Relaxed surfaces of BaMnRuP2 (P4/nmm)

Miller indices refer to the conventional cell with roughly a = 4.0 Å, c = 12.6 Å. A slab's termination, or an adsorbate's site, needn't be the most stable one. Unless it was free, the lattice is the bulk crystal's, which may come from another functional.

A (001) slab with Ba2P2Ru2 beyond the crystal's formula (Ba6Mn4P10Ru6, net moment 1 μB), relaxed in r2SCAN:
26
Lattice="4.0312 0 0 0 4.0312 0 0 0 47.3344" pbc="T T F"
Ba 3.023 3.023 8.221
P 1.008 1.008 9.82
Ru 3.023 1.008 10.994
Ru 1.008 3.023 10.994
P 3.023 3.023 12.114
Ba 1.008 1.008 14.087
P 3.023 3.023 15.954
Mn 3.023 1.008 17.325
Mn 1.008 3.023 17.325
P 1.008 1.008 18.687
Ba 3.023 3.023 20.593
P 1.008 1.008 22.528
Ru 3.023 1.008 23.667
Ru 1.008 3.023 23.667
P 3.023 3.023 24.806
Ba 1.008 1.008 26.741
P 3.023 3.023 28.648
Mn 3.023 1.008 30.009
Mn 1.008 3.023 30.009
P 1.008 1.008 31.381
Ba 3.023 3.023 33.247
P 1.008 1.008 35.22
Ru 3.023 1.008 36.34
Ru 1.008 3.023 36.34
P 3.023 3.023 37.514
Ba 1.008 1.008 39.113

A (001) slab with Ba2P4Ru4 beyond the crystal's formula (Ba10Mn8P20Ru12), relaxed in r2SCAN:
50
Lattice="5.701 0 0 0 5.701 0 0 0 47.3344" pbc="T T F"
Ba 4.276 0 8.292
P 1.425 0 9.82
P 4.276 2.85 9.82
Ru 0.009 1.434 10.991
Ru 2.841 1.434 10.991
Ru 0.009 4.267 10.991
Ru 2.842 4.267 10.991
P 4.276 0 12.118
P 1.425 2.85 12.118
Ba 1.425 0 14.071
Ba 4.276 2.85 14.071
P 4.276 0 15.967
P 1.425 2.85 15.951
Mn 0.001 1.426 17.326
Mn 2.85 1.426 17.326
Mn 0.001 4.275 17.326
Mn 2.85 4.275 17.326
P 1.425 0 18.691
P 4.276 2.85 18.691
Ba 4.276 0 20.585
Ba 1.425 2.85 20.587
P 1.425 0 22.529
P 4.276 2.85 22.529
Ru 0 1.425 23.667
Ru 2.851 1.425 23.667
Ru 0 4.276 23.667
Ru 2.851 4.276 23.667
P 4.276 0 24.805
P 1.425 2.85 24.805
Ba 1.425 0 26.748
Ba 4.276 2.85 26.749
P 4.276 0 28.644
P 1.425 2.85 28.644
Mn 0.001 1.424 30.008
Mn 2.85 1.424 30.008
Mn 0.001 4.277 30.008
Mn 2.85 4.277 30.008
P 1.425 0 31.383
P 4.276 2.85 31.368
Ba 4.276 0 33.264
Ba 1.425 2.85 33.264
P 1.425 0 35.216
P 4.276 2.85 35.217
Ru 0.009 1.416 36.343
Ru 2.842 1.416 36.343
Ru 0.009 4.285 36.343
Ru 2.841 4.285 36.343
P 4.276 0 37.515
P 1.425 2.85 37.515
Ba 4.276 2.85 39.043

A (001) slab with Ba4P6Ru4 beyond the crystal's formula (Ba12Mn8P22Ru12), relaxed in r2SCAN:
54
Lattice="4.0312 0 0 0 8.0624 0 0 0 51.1189" pbc="T T F"
P 1.008 3.026 9.429
Ba 3.023 0.867 10.033
Ba 3.023 5.185 10.033
P 1.008 3.026 11.666
P 1.008 7.057 11.773
Ru 3.023 3.026 12.832
Ru 1.008 1.024 12.884
Ru 1.008 5.028 12.884
Ru 3.023 7.057 12.942
P 3.023 1.043 13.997
P 3.023 5.009 13.997
Ba 1.008 3.024 15.976
Ba 1.008 7.055 15.99
P 3.023 1.006 17.842
P 3.023 5.04 17.842
Mn 1.008 1.007 19.215
Mn 3.023 3.023 19.214
Mn 1.008 5.039 19.215
Mn 3.023 7.054 19.217
P 1.008 3.023 20.576
P 1.008 7.054 20.578
Ba 3.023 1.007 22.488
Ba 3.023 5.038 22.488
P 1.008 3.023 24.42
P 1.008 7.055 24.42
Ru 1.008 1.008 25.561
Ru 3.023 3.023 25.558
Ru 1.008 5.039 25.561
Ru 3.023 7.055 25.558
P 3.023 1.008 26.699
P 3.023 5.039 26.699
Ba 1.008 3.024 28.631
Ba 1.008 7.055 28.631
P 3.023 1.009 30.543
P 3.023 5.04 30.541
Mn 1.008 1.008 31.905
Mn 3.023 3.025 31.904
Mn 1.008 5.04 31.902
Mn 3.023 7.055 31.904
P 1.008 3.025 33.277
P 1.008 7.054 33.277
Ba 3.023 1.007 35.143
Ba 3.023 5.039 35.129
P 1.008 2.988 37.122
P 1.008 7.084 37.122
Ru 3.023 3.007 38.235
Ru 1.008 5.036 38.177
Ru 3.023 7.065 38.235
Ru 1.008 1.005 38.287
P 3.023 5.036 39.345
P 3.023 1.005 39.453
Ba 1.008 3.165 41.086
Ba 1.008 6.908 41.086
P 3.023 1.005 41.69

A (001) slab with Ba2Mn4P4 beyond the crystal's formula (Ba10Mn12P20Ru8), relaxed in r2SCAN:
50
Lattice="5.701 0 0 0 5.701 0 0 0 47.6794" pbc="T T F"
Ba 1.425 0 8.357
P 4.276 0 9.777
P 1.425 2.85 9.777
Mn 2.866 1.441 11.157
Mn 5.685 1.441 11.158
Mn 2.866 4.26 11.158
Mn 5.685 4.26 11.157
P 1.425 0 12.506
P 4.276 2.85 12.544
Ba 4.276 0 14.414
Ba 1.425 2.85 14.414
P 1.425 0 16.362
P 4.276 2.85 16.365
Ru 0 1.425 17.5
Ru 2.85 1.425 17.5
Ru 0 4.276 17.5
Ru 2.85 4.276 17.5
P 4.276 0 18.638
P 1.425 2.85 18.638
Ba 1.425 0 20.582
Ba 4.276 2.85 20.583
P 4.276 0 22.475
P 1.425 2.85 22.475
Mn 0 1.425 23.84
Mn 2.85 1.425 23.84
Mn 0 4.276 23.84
Mn 2.85 4.276 23.84
P 1.425 0 25.204
P 4.276 2.85 25.204
Ba 4.276 0 27.096
Ba 1.425 2.85 27.098
P 1.425 0 29.041
P 4.276 2.85 29.041
Ru 0 1.425 30.179
Ru 2.85 1.425 30.179
Ru 0 4.276 30.179
Ru 2.85 4.276 30.179
P 4.276 0 31.314
P 1.425 2.85 31.318
Ba 1.425 0 33.265
Ba 4.276 2.85 33.265
P 4.276 0 35.135
P 1.425 2.85 35.173
Mn 2.866 1.409 36.522
Mn 5.685 1.409 36.522
Mn 2.866 4.292 36.522
Mn 5.685 4.292 36.522
P 1.425 0 37.902
P 4.276 2.85 37.902
Ba 1.425 2.85 39.322

A (001) slab with Ba2Mn2P2 beyond the crystal's formula (Ba6Mn6P10Ru4, net moment 1.1 μB), relaxed in r2SCAN:
26
Lattice="4.0312 0 0 0 4.0312 0 0 0 47.6794" pbc="T T F"
Ba 1.008 1.008 8.212
P 3.023 3.023 9.743
Mn 3.023 1.008 11.17
Mn 1.008 3.023 11.152
P 1.008 1.008 12.504
Ba 3.023 3.023 14.465
P 1.008 1.008 16.352
Ru 3.023 1.008 17.495
Ru 1.008 3.023 17.495
P 3.023 3.023 18.631
Ba 1.008 1.008 20.585
P 3.023 3.023 22.473
Mn 3.023 1.008 23.84
Mn 1.008 3.023 23.84
P 1.008 1.008 25.206
Ba 3.023 3.023 27.094
P 1.008 1.008 29.048
Ru 3.023 1.008 30.185
Ru 1.008 3.023 30.185
P 3.023 3.023 31.328
Ba 1.008 1.008 33.214
P 3.023 3.023 35.176
Mn 3.023 1.008 36.51
Mn 1.008 3.023 36.527
P 1.008 1.008 37.937
Ba 3.023 3.023 39.468

A (001) slab with Ba4Mn4P6 beyond the crystal's formula (Ba12Mn12P22Ru8), relaxed in r2SCAN:
54
Lattice="4.0312 0 0 0 8.0624 0 0 0 51.5713" pbc="T T F"
P 3.023 1.003 9.426
Ba 1.008 3.149 10.057
Ba 1.008 6.92 10.057
P 3.023 1.003 11.669
P 3.023 5.035 11.812
Mn 1.008 1.003 13.038
Mn 3.023 3.001 13.129
Mn 3.023 7.068 13.129
Mn 1.008 5.035 13.175
P 1.008 2.976 14.454
P 1.008 7.094 14.454
Ba 3.023 1.004 16.405
Ba 3.023 5.035 16.42
P 1.008 3.022 18.308
P 1.008 7.049 18.308
Ru 1.008 1.005 19.45
Ru 3.023 3.021 19.45
Ru 3.023 7.051 19.45
Ru 1.008 5.036 19.455
P 3.023 1.005 20.585
P 3.023 5.036 20.59
Ba 1.008 3.021 22.54
Ba 1.008 7.052 22.54
P 3.023 1.006 24.429
P 3.023 5.037 24.43
Mn 1.008 1.006 25.795
Mn 3.023 3.021 25.796
Mn 1.008 5.037 25.795
Mn 3.023 7.053 25.795
P 1.008 3.021 27.162
P 1.008 7.053 27.161
Ba 3.023 1.006 29.051
Ba 3.023 5.038 29.051
P 1.008 3.022 31.006
P 1.008 7.054 31.001
Ru 1.008 1.006 32.141
Ru 3.023 3.023 32.141
Ru 1.008 5.039 32.141
Ru 3.023 7.054 32.136
P 3.023 1.005 33.283
P 3.023 5.04 33.283
Ba 1.008 3.023 35.185
Ba 1.008 7.054 35.171
P 3.023 1.051 37.137
P 3.023 4.996 37.137
Mn 3.023 7.055 38.415
Mn 1.008 1.026 38.461
Mn 1.008 5.021 38.461
Mn 3.023 3.024 38.552
P 1.008 7.055 39.778
P 1.008 3.024 39.921
Ba 3.023 0.878 41.534
Ba 3.023 5.17 41.533
P 1.008 3.024 42.164
